Relaxed structures from a DFT study of the coincidence interface of tetragonal MoSi2(110) with N-terminated WC-type TaN(0001)

They can include metastable forms and reference structures, such as a clean host or a free molecule. Learned potentials proposed many of the starting structures, and made any amorphous part.

A periodic cell (Mo26N36Si52Ta27), relaxed in r2SCAN with the first 30 atoms held:
141
Lattice="9.0347 0 0 4.4959 7.8367 0 0.5034 -0.3891 24.8409" pbc="T T T"
Mo 2.471 0.369 0.777
Si 9.085 1.732 0.839
Si 6.945 5.425 0.836
Si 4.782 6.94 0.83
Si 4.824 1.732 0.898
Si 2.483 2.941 0.886
Si 9.203 6.937 0.889
Mo 6.993 0.301 1.094
Mo 4.662 4.324 1.091
Mo 9.287 4.316 1.059
Si 11.471 5.581 1.244
Si 7.033 3.01 1.333
Ta 1.524 0.861 22.729
Ta 2.999 3.505 22.747
Ta 4.472 6.081 22.744
Ta 7.511 6.122 22.731
Ta 4.496 0.863 22.767
Ta 7.519 0.87 22.83
Ta 6.007 3.479 22.821
Ta 9.02 3.482 22.807
Ta 10.539 6.083 22.754
N 10.509 4.342 23.947
N 4.483 4.357 23.949
N 5.902 1.678 24.041
N 9.16 1.657 23.967
N 7.504 4.51 23.964
N 12.018 6.946 23.955
N 5.995 6.963 24.025
N 2.969 1.717 24.078
N 8.972 6.95 24.081
Si 5.872 7.572 3.149
Si 3.569 1.006 3.212
Mo 10.377 2.328 3.232
Mo 8.104 6.254 3.232
Si 8.126 0.989 3.27
Mo 5.833 2.318 3.309
Si 3.603 3.631 3.269
Si 10.343 4.929 3.316
Si 5.821 4.968 3.269
Mo 12.633 6.255 3.317
Si 10.359 7.567 3.27
Si 8.138 3.653 3.373
Mo 2.471 0.37 5.513
Mo 6.986 0.378 5.539
Si 4.727 1.678 5.547
Si 9.264 1.678 5.519
Si 2.447 2.968 5.512
Mo 4.723 4.284 5.542
Mo 9.239 4.292 5.542
Si 6.986 5.613 5.519
Si 11.517 5.611 5.537
Si 4.706 6.899 5.536
Si 9.21 6.896 5.51
Si 6.96 2.971 5.552
Si 3.578 1.013 7.79
Si 8.103 1.016 7.798
Mo 5.851 2.327 7.805
Mo 10.366 2.329 7.785
Si 3.602 3.646 7.792
Si 8.123 3.642 7.801
Si 5.831 4.937 7.792
Si 10.361 4.94 7.808
Mo 8.106 6.249 7.785
Mo 12.619 6.255 7.8
Si 5.847 7.562 7.798
Si 10.375 7.564 7.795
Mo 2.462 0.365 10.05
Si 2.429 2.96 10.034
Si 6.996 5.613 10.027
Si 9.237 6.898 10.031
Mo 6.996 0.369 10.084
Si 4.713 1.693 10.068
Si 9.242 1.665 10.07
Si 6.972 2.992 10.061
Mo 4.709 4.308 10.057
Mo 9.246 4.287 10.059
Si 11.51 5.598 10.106
Si 4.712 6.9 10.106
Mo 5.803 2.425 12.224
Si 3.505 3.527 12.235
Si 5.975 4.977 12.243
Si 5.713 -0.131 12.259
Si 3.524 1.003 12.348
Mo 10.345 2.29 12.299
Si 8.136 3.647 12.31
Mo 8.143 6.242 12.253
Mo 12.654 6.197 12.326
Si 8.066 1.148 12.398
Si 10.383 4.821 12.366
Si 5.921 7.515 12.429
Si 4.598 4.467 14.044
Si 6.41 1.153 14.219
Mo 10.748 6.408 14.257
Mo 8.769 -0.019 14.523
Si 8.034 5.768 14.614
Si 10.555 2.621 14.802
N 9.132 1.796 15.726
N 10.529 4.235 15.694
N 7.572 4.482 15.729
N 9.038 6.856 15.729
N 6.015 1.71 15.799
N 2.84 1.839 15.753
N 4.532 4.363 15.754
N 5.926 6.987 15.789
N 11.987 6.921 15.868
Ta 1.498 0.827 17.032
Ta 4.462 0.88 16.964
Ta 3.041 3.492 17.022
Ta 6.04 3.483 16.975
Ta 8.98 3.524 17.014
Ta 4.512 6.088 17.037
Ta 7.561 0.905 17.052
Ta 10.517 6.038 17.069
Ta 7.477 6.142 17.08
N 3.014 1.74 18.477
N 6.014 1.734 18.463
N 9.021 1.74 18.509
N 4.528 4.349 18.47
N 10.52 4.342 18.48
N 7.515 4.361 18.481
N 5.986 6.962 18.521
N 9.018 6.98 18.477
N 12.023 6.976 18.513
Ta 1.499 0.873 19.898
Ta 4.514 0.874 19.886
Ta 7.519 0.872 19.918
Ta 3.005 3.479 19.886
Ta 6.013 3.479 19.894
Ta 9.018 3.48 19.904
Ta 4.494 6.092 19.9
Ta 7.507 6.096 19.907
Ta 10.519 6.1 19.906
N 6.01 1.742 21.335
N 9.029 1.745 21.319
N 3.009 1.752 21.298
N 4.504 4.349 21.29
N 10.523 4.35 21.294
N 7.512 4.353 21.315
N 5.99 6.962 21.293
N 9.023 6.97 21.305
N 12.021 6.966 21.302

A slab (Mo26N36Si52Ta27), relaxed in r2SCAN with the first 30 atoms held:
141
Lattice="9.0347 0 0 4.4959 7.8367 0 0 0 36.9488" pbc="T T F"
Ta 1.524 0.861 13.535
Ta 7.511 6.122 13.537
Ta 4.496 0.863 13.573
Ta 7.519 0.87 13.636
Ta 2.999 3.505 13.553
Ta 6.007 3.479 13.627
Ta 9.02 3.482 13.613
Ta 4.472 6.081 13.55
Ta 10.539 6.083 13.561
N 5.902 1.678 14.847
N 9.16 1.657 14.773
N 10.509 4.342 14.754
N 4.483 4.357 14.756
N 7.504 4.51 14.77
N 12.018 6.946 14.761
N 5.995 6.963 14.831
N 2.969 1.717 14.884
N 8.972 6.95 14.887
Mo 7.47 7.817 16.424
Si 5.327 1.342 16.545
Si 9.589 1.343 16.486
Si 2.987 2.552 16.533
Si 7.448 5.036 16.483
Si 9.707 6.548 16.536
Si 5.285 6.551 16.477
Mo 5.165 3.935 16.738
Mo 9.79 3.927 16.706
Mo 11.992 7.749 16.741
Si 11.974 5.192 16.891
Si 7.537 2.621 16.98
N 3.011 1.746 6.756
N 6.021 1.745 6.773
N 9.035 1.745 6.766
N 4.511 4.357 6.759
N 7.521 4.36 6.765
N 10.531 4.358 6.759
N 6.007 6.97 6.75
N 9.02 6.971 6.756
N 12.031 6.972 6.761
Ta 1.506 0.871 7.747
Ta 3.004 3.484 7.745
Ta 4.504 6.099 7.744
Ta 7.512 6.1 7.747
Ta 10.523 6.099 7.746
Ta 4.514 0.872 7.756
Ta 7.528 0.876 7.767
Ta 6.017 3.485 7.765
Ta 9.023 3.484 7.76
N 3.005 1.74 9.332
N 9.019 1.743 9.344
N 7.511 4.347 9.343
N 4.507 4.35 9.334
N 10.52 4.352 9.332
N 5.999 6.965 9.327
N 9.012 6.968 9.333
N 12.022 6.973 9.336
N 6.018 1.743 9.352
Ta 1.5 0.871 10.7
Ta 4.513 0.872 10.714
Ta 7.522 0.872 10.728
Ta 2.999 3.482 10.7
Ta 6.011 3.482 10.725
Ta 9.02 3.482 10.718
Ta 4.497 6.095 10.699
Ta 7.509 6.095 10.701
Ta 10.519 6.097 10.703
N 9.03 1.742 12.132
N 3.007 1.753 12.113
N 4.499 4.354 12.106
N 7.516 4.357 12.13
N 10.524 4.354 12.106
N 5.992 6.961 12.099
N 9.023 6.964 12.115
N 12.022 6.963 12.11
N 6.013 1.741 12.154
Si 6.377 7.183 18.794
Si 4.073 0.616 18.858
Si 8.631 0.599 18.918
Mo 1.846 1.938 18.883
Si 4.107 3.241 18.916
Si 6.326 4.578 18.916
Mo 8.608 5.864 18.882
Si 10.863 7.178 18.918
Mo 6.338 1.929 18.957
Si 8.643 3.263 19.02
Si 10.847 4.539 18.962
Mo 4.103 5.865 18.964
Si 5.232 1.288 21.195
Si 9.769 1.289 21.173
Si 2.952 2.578 21.158
Si 7.465 2.581 21.197
Mo 5.227 3.894 21.19
Mo 9.744 3.902 21.192
Si 7.49 5.223 21.169
Si 12.02 5.22 21.181
Si 5.213 6.511 21.175
Si 9.714 6.507 21.156
Mo 7.472 7.818 21.166
Mo 11.986 7.825 21.188
Si 4.085 0.628 23.443
Si 8.613 0.627 23.448
Mo 1.836 1.943 23.449
Si 4.103 3.251 23.434
Si 8.624 3.25 23.444
Si 6.342 4.547 23.444
Mo 4.087 5.87 23.436
Mo 8.611 5.856 23.444
Si 6.357 7.175 23.44
Si 10.873 7.171 23.439
Mo 6.362 1.931 23.451
Si 10.859 4.545 23.456
Si 5.225 1.31 25.709
Si 9.761 1.29 25.727
Si 2.965 2.587 25.749
Si 7.478 2.601 25.708
Mo 5.221 3.909 25.659
Mo 9.74 3.904 25.735
Si 7.494 5.216 25.705
Si 12.015 5.203 25.675
Si 5.226 6.513 25.713
Si 9.715 6.509 25.712
Mo 7.462 7.819 25.711
Mo 11.991 7.81 25.733
Mo 6.351 1.991 27.86
Si 6.379 4.531 27.87
Si 10.968 4.518 27.852
Mo 4.147 5.824 27.885
Si 10.729 7.319 27.924
Si 4.076 0.666 27.969
Si 8.583 0.761 27.998
Mo 1.846 1.919 27.969
Mo 8.645 5.864 27.951
Si 4.197 3.242 28.101
Si 8.58 3.239 28.073
Si 6.476 7.118 28.069
Si 7.1 0.593 29.926
Mo 10.958 5.95 29.864
Mo 4.707 7.134 29.893
Si 2.132 3.351 30
Si 8.965 4.484 30.099
Si 4.096 4.73 30.311

A slab (Mo26N36Si52Ta27), relaxed in r2SCAN with the first 30 atoms held:
141
Lattice="9.0347 0 0 4.4959 7.8367 0 0 0 35.7233" pbc="T T F"
Ta 1.524 0.861 17.005
Ta 4.496 0.863 17.043
Ta 2.999 3.505 17.023
Ta 4.472 6.081 17.02
Ta 7.511 6.122 17.007
Ta 10.539 6.083 17.03
Ta 7.519 0.87 17.106
Ta 6.007 3.479 17.097
Ta 9.02 3.482 17.083
N 9.16 1.657 18.243
N 10.509 4.342 18.223
N 4.483 4.357 18.225
N 7.504 4.51 18.24
N 12.018 6.946 18.231
N 5.902 1.678 18.317
N 5.995 6.963 18.301
N 2.969 1.717 18.354
N 8.972 6.95 18.357
Si 5.285 6.551 19.947
Mo 7.47 7.817 19.894
Si 5.327 1.342 20.015
Si 9.589 1.343 19.956
Si 2.987 2.552 20.003
Si 7.448 5.036 19.953
Si 9.707 6.548 20.006
Mo 5.165 3.935 20.208
Mo 9.79 3.927 20.176
Mo 11.992 7.749 20.211
Si 7.537 2.621 20.45
Si 11.974 5.192 20.361
Si 2.916 3.259 5.965
Si 6.281 5.094 5.952
Si 5.487 0.362 6.354
Si 8.188 0.249 6.548
Mo 5.328 2.871 6.551
Mo 3.831 5.561 6.623
Mo 8.318 6.3 6.618
Si 7.881 3.525 6.719
Si 3.244 1.035 6.754
Mo 9.953 2.015 6.845
Si 10.154 4.557 6.901
Si 5.958 7.221 6.957
Mo 11.144 6.76 8.056
Si 6.071 1.558 8.372
Si 4.63 4.247 8.383
Si 8.17 5.774 8.895
Mo 4.557 7.825 9.021
Si 1.527 2.596 9.118
N 2.868 1.824 10.043
N 9.12 1.777 10.035
N 10.538 4.165 10.018
N 7.59 4.493 9.996
N 8.996 6.872 10.022
N 11.999 6.957 9.986
N 6.03 1.748 10.058
N 4.539 4.335 10.07
N 6.002 6.967 10.092
Ta 4.469 0.86 11.237
Ta 10.518 6.044 11.248
Ta 7.52 0.891 11.316
Ta 3.031 3.486 11.326
Ta 6.052 3.494 11.272
Ta 8.99 3.509 11.306
Ta 4.483 6.078 11.305
Ta 1.514 0.846 11.365
Ta 7.483 6.128 11.363
N 6.011 1.736 12.736
N 9.025 6.971 12.745
N 12.017 6.972 12.746
N 3.019 1.742 12.763
N 9.017 1.731 12.793
N 4.527 4.351 12.754
N 7.516 4.362 12.767
N 10.521 4.352 12.751
N 5.973 6.966 12.803
Ta 1.498 0.873 14.188
Ta 4.518 0.87 14.162
Ta 7.517 0.87 14.184
Ta 3.004 3.482 14.171
Ta 6.015 3.48 14.177
Ta 9.02 3.48 14.183
Ta 4.492 6.092 14.17
Ta 7.508 6.098 14.185
Ta 10.52 6.097 14.156
N 6.011 1.741 15.609
N 9.025 1.743 15.597
N 3.013 1.751 15.578
N 4.506 4.351 15.566
N 7.514 4.353 15.593
N 10.523 4.354 15.566
N 5.988 6.96 15.57
N 9.027 6.967 15.575
N 12.019 6.964 15.567
Si 4.075 0.617 22.332
Mo 1.847 1.937 22.348
Mo 8.608 5.863 22.348
Si 6.375 7.181 22.268
Si 8.633 0.599 22.388
Mo 6.338 1.928 22.425
Si 4.107 3.239 22.387
Si 10.849 4.54 22.434
Si 6.328 4.578 22.387
Mo 4.103 5.865 22.431
Si 10.861 7.176 22.389
Si 8.641 3.261 22.491
Si 9.765 1.285 24.639
Si 2.958 2.581 24.628
Si 7.486 5.219 24.639
Si 5.219 6.511 24.649
Si 9.719 6.506 24.629
Mo 7.472 7.816 24.625
Si 5.228 1.284 24.666
Si 7.471 2.583 24.669
Mo 5.228 3.894 24.653
Mo 9.745 3.9 24.657
Si 12.017 5.216 24.651
Mo 11.988 7.822 24.654
Si 4.084 0.621 26.925
Si 8.607 0.624 26.931
Mo 1.842 1.94 26.888
Mo 6.357 1.937 26.9
Si 4.112 3.254 26.929
Si 8.629 3.253 26.939
Si 6.338 4.542 26.931
Si 10.859 4.544 26.939
Mo 4.093 5.859 26.894
Mo 8.608 5.856 26.888
Si 6.364 7.174 26.927
Si 10.878 7.171 26.929
Mo 5.224 3.898 29.084
Mo 9.743 3.898 29.085
Mo 7.473 7.816 29.081
Mo 11.991 7.814 29.085
Si 0.747 1.303 29.161
Si 5.26 1.301 29.168
Si 2.939 2.573 29.163
Si 7.454 2.572 29.172
Si 2.996 5.223 29.169
Si 7.512 5.222 29.161
Si 5.19 6.493 29.166
Si 9.704 6.492 29.163

A slab (Mo24N36Si48Ta27), relaxed in r2SCAN with the first 30 atoms held:
135
Lattice="9.0347 0 0 4.4959 7.8367 0 0 0 34.471" pbc="T T F"
Ta 1.525 0.859 13.536
Ta 7.512 6.121 13.536
Ta 4.497 0.861 13.573
Ta 7.519 0.869 13.631
Ta 2.998 3.504 13.557
Ta 6.008 3.479 13.631
Ta 9.02 3.481 13.613
Ta 4.473 6.08 13.55
Ta 10.54 6.083 13.557
N 5.904 1.676 14.847
N 9.159 1.655 14.772
N 10.509 4.343 14.754
N 4.483 4.357 14.758
N 7.506 4.51 14.772
N 12.018 6.946 14.758
N 5.996 6.962 14.831
N 2.97 1.715 14.886
N 8.973 6.949 14.886
Mo 7.471 7.816 16.424
Si 5.328 1.342 16.545
Si 9.588 1.343 16.485
Si 2.987 2.551 16.535
Si 7.448 5.037 16.485
Si 9.707 6.547 16.535
Si 5.285 6.551 16.477
Mo 5.166 3.935 16.74
Mo 9.79 3.927 16.706
Mo 11.992 7.748 16.74
Si 11.974 5.192 16.891
Si 7.536 2.621 16.98
N 3.011 1.745 6.756
N 6.021 1.744 6.772
N 9.034 1.743 6.766
N 4.51 4.355 6.76
N 7.52 4.358 6.766
N 10.53 4.356 6.759
N 6.006 6.968 6.751
N 9.019 6.969 6.756
N 12.03 6.97 6.76
Ta 1.505 0.87 7.747
Ta 3.003 3.482 7.745
Ta 4.503 6.098 7.744
Ta 7.512 6.099 7.747
Ta 10.523 6.097 7.745
Ta 4.513 0.871 7.756
Ta 7.528 0.874 7.766
Ta 6.016 3.484 7.766
Ta 9.023 3.482 7.76
N 3.005 1.738 9.332
N 9.019 1.741 9.343
N 4.507 4.348 9.335
N 7.51 4.346 9.343
N 10.52 4.35 9.332
N 5.999 6.964 9.327
N 9.011 6.967 9.332
N 12.022 6.971 9.335
N 6.017 1.742 9.352
Ta 1.5 0.87 10.701
Ta 4.513 0.87 10.714
Ta 7.522 0.87 10.727
Ta 2.999 3.48 10.701
Ta 6.01 3.481 10.727
Ta 9.02 3.481 10.718
Ta 4.497 6.094 10.699
Ta 7.509 6.094 10.701
Ta 10.519 6.095 10.701
N 9.031 1.741 12.131
N 3.007 1.752 12.114
N 4.499 4.353 12.108
N 7.516 4.356 12.131
N 10.524 4.352 12.106
N 5.992 6.96 12.099
N 9.024 6.962 12.114
N 12.022 6.962 12.108
N 6.013 1.739 12.155
Si 6.376 7.183 18.796
Si 4.074 0.616 18.86
Si 8.632 0.598 18.918
Mo 1.847 1.938 18.881
Si 4.108 3.24 18.918
Si 6.327 4.578 18.918
Mo 8.608 5.863 18.881
Si 10.863 7.177 18.918
Mo 6.339 1.928 18.957
Si 8.642 3.262 19.021
Si 10.848 4.539 18.963
Mo 4.103 5.866 18.963
Si 5.232 1.287 21.197
Si 9.769 1.287 21.171
Si 2.954 2.579 21.161
Si 7.467 2.581 21.201
Mo 5.228 3.894 21.188
Mo 9.745 3.9 21.19
Si 7.49 5.222 21.171
Si 12.021 5.219 21.182
Si 5.214 6.509 21.181
Si 9.715 6.505 21.161
Mo 7.472 7.817 21.161
Mo 11.987 7.822 21.188
Si 4.09 0.626 23.439
Si 8.614 0.629 23.445
Mo 1.842 1.94 23.437
Mo 6.356 1.938 23.446
Si 4.103 3.25 23.442
Si 6.345 4.548 23.445
Mo 4.092 5.86 23.441
Mo 8.607 5.858 23.437
Si 6.356 7.17 23.441
Si 10.869 7.168 23.442
Si 8.621 3.249 23.452
Si 10.866 4.55 23.452
Si 5.246 1.295 25.727
Si 9.766 1.296 25.726
Si 2.953 2.583 25.726
Si 7.469 2.583 25.729
Mo 5.224 3.899 25.687
Mo 9.742 3.899 25.687
Si 7.496 5.215 25.726
Si 12.015 5.215 25.728
Si 5.202 6.502 25.727
Si 9.718 6.502 25.726
Mo 7.472 7.817 25.687
Mo 11.99 7.817 25.687
Mo 1.842 1.94 27.88
Mo 6.359 1.94 27.881
Mo 4.09 5.858 27.881
Mo 8.607 5.858 27.88
Si 4.073 0.615 27.961
Si 8.591 0.616 27.96
Si 4.128 3.264 27.961
Si 8.646 3.264 27.961
Si 6.321 4.534 27.96
Si 10.839 4.534 27.962
Si 6.376 7.182 27.961
Si 10.893 7.182 27.961
